Relaxed structures: amorphous Hf42La30Ti19Y9 oxide

A learned potential made each cell by melting and quenching, and DFT then relaxed it at 0 K.

A cell of the glass, with its volume free (Hf15La11O65Ti7Y3), relaxed in r2SCAN+rVV10:
101
Lattice="11.1714 0 0 0 11.1714 0 0 0 11.1714" pbc="T T T"
O 7.725 1.079 0.079
Hf 8.727 2.733 0.151
La 1.149 1.67 0.29
O 2.861 3.423 0.344
O 7.065 6.915 0.386
Hf 1.656 5.216 0.536
Y 0.775 9.047 0.727
La 8.107 9.883 0.72
La 4.04 10.372 0.903
Ti 5.089 6.602 0.993
O 9.656 6.202 1.152
Ti 7.983 5.634 1.389
O 10.06 2.12 1.52
O 3.372 5.909 1.472
O 1.718 10.949 1.731
O 4.745 8.16 1.789
Y 4.407 3.554 1.938
O 7.821 3.613 1.893
O 5.873 5.432 2.244
O 4.796 1.102 2.262
O 0.751 4.883 2.358
O 1.029 7.909 2.548
O 8.02 0.254 2.601
O 9.247 8.992 2.713
O 2.569 2.734 2.883
O 8.023 6.117 3.17
Hf 9.202 2.075 3.313
La 10.299 6.766 3.458
La 2.975 7.507 3.468
Hf 6.196 0.644 3.568
La 2.573 0.51 3.802
Hf 7.034 4.374 3.807
Hf 1.323 3.833 3.949
O 11.112 2.269 4.029
O 5.087 3.912 4.15
O 9.14 3.983 4.093
O 3.625 9.639 4.124
Ti 8.66 10.053 4.055
O 7.218 2.231 4.162
O 6.849 10.055 4.436
O 9.563 0.425 4.557
O 2.532 5.38 4.604
O 5.044 0.834 5.195
O 0.076 4.942 5.365
O 0.762 10.577 5.445
O 1.892 2.096 5.456
O 0.744 7.672 5.473
O 9.414 9.102 5.557
Hf 11.067 1.213 5.803
O 8.959 6.414 5.792
O 7.159 4.429 5.896
Hf 9.329 4.466 6.055
La 4.498 4.936 6.178
La 4.69 9.924 6.219
O 9.184 2.376 6.254
Ti 1.526 6.035 6.272
Ti 0.121 9.114 6.36
La 6.523 2.057 6.646
O 3.146 6.927 6.613
Hf 8.317 7.863 6.87
O 6.444 8.496 6.888
O 2.262 4.345 6.987
Ti 2.606 2.162 7.208
O 4.336 2.778 7.336
O 2.838 0.378 7.361
O 0.461 2.367 7.474
O 10.154 0.219 7.554
O 9.965 8.355 7.929
O 6.068 0.074 8.044
O 0.722 6.155 7.983
O 1.054 9.325 7.973
O 9.952 4.231 8.071
Hf 9.642 2.118 8.261
O 5.327 4.812 8.455
O 4.012 9.327 8.451
Hf 0.925 4.165 8.598
O 7.724 6.978 8.712
O 7.719 2.122 8.779
O 2.282 2.617 9.059
La 2.762 7.324 9.084
Y 6.125 8.941 9.069
Hf 10.173 9.997 9.089
Hf 2.426 10.55 9.119
O 8.215 10.208 9.445
Ti 6.546 0.79 9.715
Hf 4.071 3.57 9.683
O 2.619 5.109 9.67
Hf 6.52 5.664 9.773
La 10.018 6.441 9.946
O 5.317 2.015 10.075
O 10.228 2.035 10.128
O 5.066 7.16 10.133
O 0.553 10.847 10.114
O 3.086 0.575 10.515
O 0.212 4.38 10.515
O 8.158 4.659 10.606
O 2.6 9.113 10.663
O 10.015 8.838 10.825
O 5.973 10.337 10.773
O 1.008 6.964 10.908
O 5.253 4.622 11.07

A cell of the glass, with its volume free (Hf15La11O65Ti7Y3), relaxed in r2SCAN+rVV10:
101
Lattice="11.1689 0 0 0 11.1689 0 0 0 11.1689" pbc="T T T"
O 3.401 6.555 0.134
Y 1.334 2.483 0.263
O 8.577 0.877 0.464
Hf 9.975 5.338 0.456
Hf 10.097 10.548 0.54
O 7.715 5.829 0.594
O 5.522 4.399 0.776
O 5.813 8.812 0.869
O 3.071 3.777 1.02
Hf 7.605 7.836 1.107
O 8.444 9.61 1.165
La 6.488 0.048 1.332
Ti 7.352 4.014 1.394
Hf 3.874 8.387 1.379
O 0.423 4.454 1.481
O 9.672 7.018 1.573
O 4.1 1.313 1.706
Ti 4.62 3.006 1.825
O 9.235 4.032 1.945
O 1.789 8.118 1.889
O 6.553 2.443 2.04
O 10.969 10.302 2.307
O 0.994 1.974 2.354
La 2.169 5.643 2.55
O 4.139 9.878 2.723
Ti 10.843 3.215 2.836
O 4.255 6.916 2.802
O 7.075 7.39 3.03
O 7.163 4.778 3.128
Ti 0.557 8.667 3.14
O 4.282 4.046 3.293
O 7.176 10.909 3.434
La 2.632 0.488 3.508
O 9.737 1.975 3.666
Hf 5.616 5.842 3.829
La 9.196 6.28 3.819
O 0.441 6.919 3.782
Y 9.299 11.021 3.981
O 0.161 4.19 4.242
O 9.794 8.857 4.32
La 5.667 9.197 4.342
O 1.533 9.517 4.372
La 7.232 2.709 4.609
O 4.8 1.701 4.672
O 2.146 2.237 5.13
O 2.92 5.314 5.088
Hf 3.705 3.485 5.263
O 5.791 7.149 5.324
O 5.627 4.499 5.425
O 8.719 4.347 5.459
O 3.623 10.559 5.572
O 8.595 1.104 5.803
O 10.743 10.778 5.947
La 10.812 2.353 5.991
La 1.018 6.242 6.023
O 9.685 6.936 6.126
Ti 4.932 0.605 6.171
O 3.059 7.86 6.19
Ti 10.112 9.06 6.163
Ti 2.227 9.363 6.289
O 6.246 10.527 6.327
O 6.36 1.89 6.801
O 0.543 8.463 6.823
Hf 8.931 5.36 7.121
La 4.675 6.291 7.116
O 4.031 3.604 7.305
O 10.841 4.54 7.264
O 8.617 9.529 7.264
Hf 7.787 0.448 7.57
O 4.161 0.946 7.797
O 1.062 2.043 7.817
O 7.365 6.609 7.764
O 2.244 9.916 8.098
O 7.644 4.124 8.163
O 1.79 6.181 8.303
O 5.16 8.322 8.287
O 9.6 1.041 8.412
Hf 5.959 3.061 8.412
Hf 7.129 8.568 8.405
Hf 2.882 2.336 8.565
Y 0.511 0.113 8.846
Hf 0.458 4.877 9.115
O 6.777 10.412 9.086
O 7.256 1.727 9.192
O 5.475 5.165 9.249
O 9.496 5.661 9.344
La 4.351 10.328 9.32
O 2.194 3.929 9.731
Hf 7.463 5.622 9.702
O 4.56 2.786 9.856
La 1.561 7.982 9.938
O 2.332 1.005 9.956
Hf 9.107 2.075 10.137
O 7.536 7.692 10.142
O 10.956 9.561 10.214
O 10.668 3.507 10.357
Hf 3.97 4.766 10.636
O 0.426 6.148 10.684
O 10.912 1.01 10.775
O 8.024 3.735 10.769
O 3.154 9.334 10.935

A cell of the glass, with its volume free (Hf15La10O63Ti6Y4), relaxed in r2SCAN+rVV10:
98
Lattice="11.0068 0 0 0 11.0068 0 0 0 11.0068" pbc="T T T"
O 4.546 4.904 0.026
O 2.929 8.281 0.024
Hf 6.505 3.777 0.096
Hf 1.013 7.425 0.141
O 0.39 9.434 0.116
O 8.634 8.761 0.161
O 8.71 3.564 0.259
La 2.699 2.8 0.366
Ti 7.15 7.613 0.391
O 4.797 10.713 0.411
O 2.134 0.587 0.667
O 5.138 2.514 0.932
O 10.584 5.896 1.034
O 7.294 0.04 1.231
O 5.525 7.661 1.288
Hf 4.077 9.101 1.512
O 9.924 0.448 1.614
Hf 0.825 10.706 1.823
Hf 8.79 9.769 1.852
O 6.939 4.348 2.04
O 1.716 6.763 1.994
Hf 5.541 0.842 2.12
O 1.548 3.879 2.066
La 4.274 5.684 2.235
O 7.944 7.489 2.241
O 2.265 9.493 2.53
Ti 0.524 5.23 2.569
La 8.943 2.409 2.685
O 10.577 9.105 2.813
O 5.124 10.11 2.994
O 9.854 4.586 3.115
O 4.039 1.796 3.222
O 3.899 7.743 3.192
Hf 7.952 5.633 3.28
O 1.074 1.022 3.416
O 6.887 1.568 3.477
Hf 1.96 7.869 3.785
O 8.141 9.696 3.796
O 6.068 5.978 3.857
O 3.655 4.526 4.077
La 6.023 8.252 4.23
Ti 2.587 1.589 4.255
O 0.959 6.011 4.256
La 5.64 3.455 4.531
Hf 9.763 8.669 4.624
O 7.881 4.101 4.659
O 9.52 1.645 4.842
O 8.718 6.993 4.896
O 2.832 0.037 5.227
O 0.767 8.86 5.219
O 2.861 7.392 5.528
La 7.584 0.449 5.61
O 2.117 2.636 5.711
Y 2.43 5.122 5.707
La 0.295 0.294 5.876
O 5.344 1.531 6.092
O 5.769 9.757 6.051
O 9.382 9.895 6.097
La 9.536 3.601 6.214
O 6.583 7.03 6.51
O 5.242 4.321 6.722
Hf 4.22 10.975 6.67
Ti 8.531 7.001 6.873
O 10.507 7.103 7.092
Hf 1.8 8.268 7.079
O 0.796 4.374 7.18
O 7.917 2.239 7.332
O 10.817 1.889 7.447
O 8.216 5.339 7.473
Ti 6.257 5.45 7.633
O 2.393 6.269 7.73
O 3.493 9.226 7.672
O 0.746 10.002 7.816
O 2.976 1.008 7.952
Hf 1.685 2.603 7.957
Y 5.841 8.575 7.994
Y 5.852 2.371 8.111
O 8.144 8.247 8.101
O 5.622 0.009 8.466
Hf 0.431 5.918 8.518
O 5.084 6.583 8.583
O 3.294 3.645 8.823
O 6.324 4.285 9.108
O 1.183 7.941 9.059
Y 9.935 9.056 9.119
O 10.154 4.452 9.277
Hf 3.568 5.519 9.368
La 9.438 2.014 9.467
O 8.617 10.859 9.455
La 2.342 10.305 9.657
O 1.036 2.208 9.787
O 10.184 6.914 9.907
O 6.886 1.932 10.09
O 6.345 8.811 10.109
O 1.741 5.645 10.249
Hf 6.715 10.845 10.221
Ti 9.405 5.289 10.731
O 7.599 5.933 10.796

A cell of the glass, with its volume free (Hf15La11O65Ti7Y3), relaxed in r2SCAN+rVV10:
101
Lattice="11.0506 0 0 0 11.0506 0 0 0 11.0506" pbc="T T T"
O 6.33 8.507 0.019
O 10.503 1.597 0.304
O 0.683 6.308 0.288
Hf 4.901 3.116 0.529
O 4.218 6.975 0.554
O 8.699 9.154 0.745
La 4.746 10.506 0.747
O 9.479 4.729 0.75
Y 10.631 8.108 0.872
Hf 1.054 0.371 1.179
O 3.157 4.11 1.197
Hf 10.881 3.424 1.307
O 4.243 1.592 1.592
O 2.558 10.24 1.616
La 8.559 0.737 1.688
O 5.725 4.547 1.741
O 7.219 6.594 1.721
Ti 7.25 8.414 1.723
O 6.772 10.371 1.966
Hf 5.061 6.387 2.334
O 1.257 2.229 2.354
O 10.72 10.785 2.514
O 9.534 2.749 2.717
O 6.579 2.03 2.77
O 5.512 8.328 2.772
O 0.62 4.717 2.898
Hf 2.593 4.094 3.078
O 11.037 7.866 3.134
Ti 4.954 1.434 3.348
La 7.595 4.164 3.264
O 3.323 5.959 3.305
O 8.199 8.591 3.393
O 4.585 10.686 3.406
La 2.768 8.703 3.484
O 3.723 2.627 3.98
O 8.996 6.02 3.976
Hf 6.589 10.148 3.991
O 8.437 10.986 4.104
Hf 10.936 6.078 4.202
Hf 10.096 9.626 4.151
O 6.222 5.994 4.299
La 11.024 2.256 4.544
O 1.058 9.557 4.865
Hf 7.679 7.234 4.979
O 5.892 0.79 5.114
O 1.928 3.772 5.181
O 3.482 8.284 5.447
O 10.508 0.204 5.536
O 7.781 2.866 5.534
O 6.57 8.902 5.547
O 2.01 1.094 5.586
O 10.464 4.528 5.585
O 9.361 8.541 5.749
O 0.98 6.56 5.854
Ti 3.213 2.476 5.984
O 4.933 3.46 5.961
Ti 6.27 2.226 6.366
Ti 1.211 10.615 6.382
O 7.917 6.145 6.688
Hf 1.143 4.648 6.926
Hf 2.491 7.639 7.048
La 5.353 5.57 7.063
La 5.061 10.026 7.061
La 8.924 10.911 7.141
O 4.259 1.389 7.245
Y 8.841 4.009 7.167
O 2.744 10.11 7.274
O 2.933 5.646 7.361
O 6.804 0.769 7.589
O 2.411 3.055 7.644
O 10.903 3.145 7.612
O 4.575 7.758 7.611
O 0.744 8.737 7.557
La 9.878 7.437 7.796
O 0.361 0.336 8.047
O 6.72 3.354 7.954
O 0.428 5.757 8.559
O 6.549 9.017 8.712
O 9.038 1.777 8.816
O 9.191 9.446 8.85
Hf 3.448 1.902 9.02
O 8.996 4.825 9.138
Hf 11.015 1.953 9.243
O 5.539 6.028 9.343
O 2.685 7.705 9.256
Y 1.785 9.787 9.323
Hf 7.058 1.86 9.376
Hf 4.83 7.935 9.642
O 4.04 9.886 9.689
O 3.961 3.625 9.833
Ti 7.78 9.444 10.025
O 1.922 1.093 10.125
O 5.107 1.413 10.11
Ti 10.445 5.432 10.202
La 2.609 5.563 10.261
O 9.449 7.061 10.257
O 7.495 0.136 10.446
O 0.521 3.725 10.381
La 7.36 5.487 10.671
O 6.926 3.124 10.936
O 0.445 9.86 11.034

A cell of the glass, with its volume free (Hf15La11O65Ti7Y3), relaxed in r2SCAN+rVV10:
101
Lattice="11.318 0 0 0 11.318 0 0 0 11.318" pbc="T T T"
O 3.557 1.064 0.049
Ti 10.511 1.423 0.25
O 1.042 10.028 0.344
O 9.569 2.999 0.371
O 3.234 3.81 0.429
O 6.806 1.583 0.617
O 7.367 3.995 0.643
Y 3.24 10.067 0.553
Hf 6.534 11.002 0.726
O 10.09 5.761 0.894
O 5.223 5.449 0.961
O 0.881 1.762 1.24
La 8.545 8.037 1.165
La 5.051 2.935 1.545
O 10.047 0.358 1.61
Ti 8.836 4.615 1.707
O 6.099 8.138 1.711
O 4.998 10.645 1.98
La 0.855 7.105 2.214
O 2.475 8.94 2.284
O 7.868 5.958 2.413
O 7.591 10.588 2.392
Hf 5.098 6.557 2.648
O 10.258 8.291 2.573
O 3.115 6.249 2.686
La 0.67 0.079 2.906
La 8.618 1.356 3.272
O 9.29 3.902 3.32
Hf 6.126 9.529 3.345
O 6.591 2.575 3.38
O 0.61 4.909 3.356
O 3.829 2.927 3.515
O 11.097 2.064 3.961
O 4.674 8.117 4.033
Y 2.687 4.617 4.121
O 5.525 5.232 4.061
O 2.752 10.968 4.211
O 7.762 8.554 4.279
Hf 2.764 8.966 4.261
O 0.854 8.354 4.408
O 10.123 10.699 4.375
Ti 11.062 3.734 4.505
Hf 9.984 8.604 4.552
Hf 5.407 3.178 4.849
La 8.016 5.499 4.858
O 5.568 10.502 5.008
O 9.847 6.819 5.439
O 8.426 1.161 5.521
O 1.27 3.879 5.657
Hf 3.889 0.072 5.917
O 3.893 4.153 6.024
O 5.227 1.621 6.114
O 9.869 4.053 6.101
O 6.78 3.855 6.224
O 3.04 9.46 6.247
Ti 9.609 11.198 6.188
O 9.508 9.289 6.476
La 6.67 9.038 6.559
O 11.075 0.639 6.763
O 2.491 1.272 6.795
O 7.334 6.677 6.819
Y 7.208 1.834 7.225
Hf 2.446 3.356 7.28
La 5.385 5.438 7.567
O 8.307 11.232 7.721
Ti 10.236 3.682 7.833
La 9.438 7.268 7.762
O 4.886 7.909 7.801
O 4.67 10.743 7.8
O 0.535 2.896 7.992
Hf 3.182 8.991 8.204
Hf 0.998 0.74 8.33
O 1.413 8.141 8.369
O 8.883 2.736 8.541
O 3.073 4.843 8.47
O 7.756 8.814 8.577
O 10.283 5.266 8.9
O 10.992 10.522 8.974
O 2.862 2.128 9.092
O 2.402 10.701 9.134
O 6.181 1.566 9.27
Hf 4.378 0.694 9.388
Hf 8.983 10.291 9.407
O 6.815 4.124 9.47
O 5.196 6.124 9.792
La 5.944 8.338 10
Hf 0.613 9.017 10.031
O 0.403 1.468 10.106
O 9.987 8.479 10.094
O 3.418 8.399 10.322
O 8.993 0.777 10.415
Hf 7.827 2.549 10.422
Ti 11.034 5.526 10.623
La 3.04 5.816 10.58
O 5.143 10.521 10.573
O 0.906 4.275 10.709
O 7.642 6.694 10.716
Ti 6.521 5.33 10.837
O 0.829 6.966 10.927
O 7.732 9.763 11.015
Hf 2.043 2.409 11.052

A cell of the glass, with its volume free (Hf15La11O65Ti7Y3), relaxed in r2SCAN+rVV10:
101
Lattice="11.0713 0 0 0 11.0713 0 0 0 11.0713" pbc="T T T"
O 0.735 1.682 0.353
La 9.167 3.258 0.444
O 7.24 4.669 0.419
O 7.477 9.276 0.543
Hf 5.256 1.029 0.766
O 5.278 3.071 0.836
O 10.724 4.871 0.791
O 9.99 10.638 0.804
Hf 2.32 8.513 0.989
O 7.363 1.215 1.24
O 2.827 4.187 1.345
O 5.009 10.187 1.592
O 3.24 1.591 1.678
O 7.755 6.942 1.656
Hf 6.15 8.236 1.799
La 9.719 8.409 1.762
O 3.934 7.411 1.877
O 0.883 7.687 2.195
Ti 4.118 3.392 2.367
O 2.291 9.95 2.432
La 0.406 0.809 2.632
O 9.293 1.943 2.716
O 5.095 4.875 2.942
La 0.83 5.271 2.91
O 5.379 1.515 3.027
Hf 3.796 0.035 3.156
Ti 7.493 1.552 3.17
O 9.678 5.03 3.437
O 8.001 8.886 3.354
Ti 4.334 6.442 3.541
O 0.724 2.851 3.693
O 5.824 7.448 3.689
O 10.377 10.095 3.869
O 7.379 3.085 4.117
O 3.381 3.384 4.107
O 2.577 6.612 4.189
O 2.178 0.656 4.254
La 8.055 6.421 4.302
O 7.743 0.292 4.46
La 1.353 8.803 4.535
O 4.395 9.909 4.569
Ti 8.743 9.835 4.739
O 10.436 7.437 4.776
La 9.731 3.228 4.855
Hf 2.029 2.403 5.278
La 5.492 3.521 5.377
O 0.939 4.879 5.519
O 4.537 5.792 5.489
O 7.999 8.37 5.969
O 3.687 1.459 6.232
O 0.339 1.841 6.276
O 9.372 5.105 6.327
O 6.899 5.192 6.254
Hf 2.702 5.732 6.286
Hf 10.835 6.395 6.449
Hf 4.074 10.378 6.449
O 1.614 7.406 6.494
O 9.396 10.514 6.617
O 2.231 9.942 6.71
O 8.533 2.114 7.01
O 2.696 3.683 7.032
Y 5.733 6.697 7.306
O 4.944 8.792 7.343
O 5.726 2.871 7.638
Hf 10.223 1.093 7.666
Hf 8.736 8.841 7.746
Y 8.14 4.21 7.895
O 10.4 7.809 7.939
O 4.968 0.278 8.027
O 3.647 6.288 8.05
Y 6.987 1.121 8.206
Hf 3.918 2.107 8.245
O 0.684 5.555 8.198
O 10.499 3.095 8.441
Ti 1.105 3.681 8.363
La 1.613 8.715 8.59
O 7.36 7.656 8.741
O 0.206 10.727 8.706
O 1.951 2.051 8.943
O 7.985 10.275 8.946
O 6.297 5.333 9.185
O 9.074 5.166 9.64
La 5.522 9.293 9.588
O 7.417 2.789 9.686
O 4.119 3.694 9.724
O 9.526 1.117 9.862
O 1.493 4.262 10.095
Hf 10.95 5.898 10.178
O 6.289 0.384 10.257
O 3.904 1.233 10.275
Ti 6.095 3.855 10.293
La 3.627 5.986 10.348
O 3.444 8.557 10.253
Ti 0.128 0.17 10.495
Hf 7.705 6.526 10.613
O 1.483 7.038 10.693
O 9.617 7.394 10.736
Hf 8.177 10.975 10.934
Hf 2.526 2.609 10.956
O 1.217 9.861 10.952
O 5.781 7.311 11.053
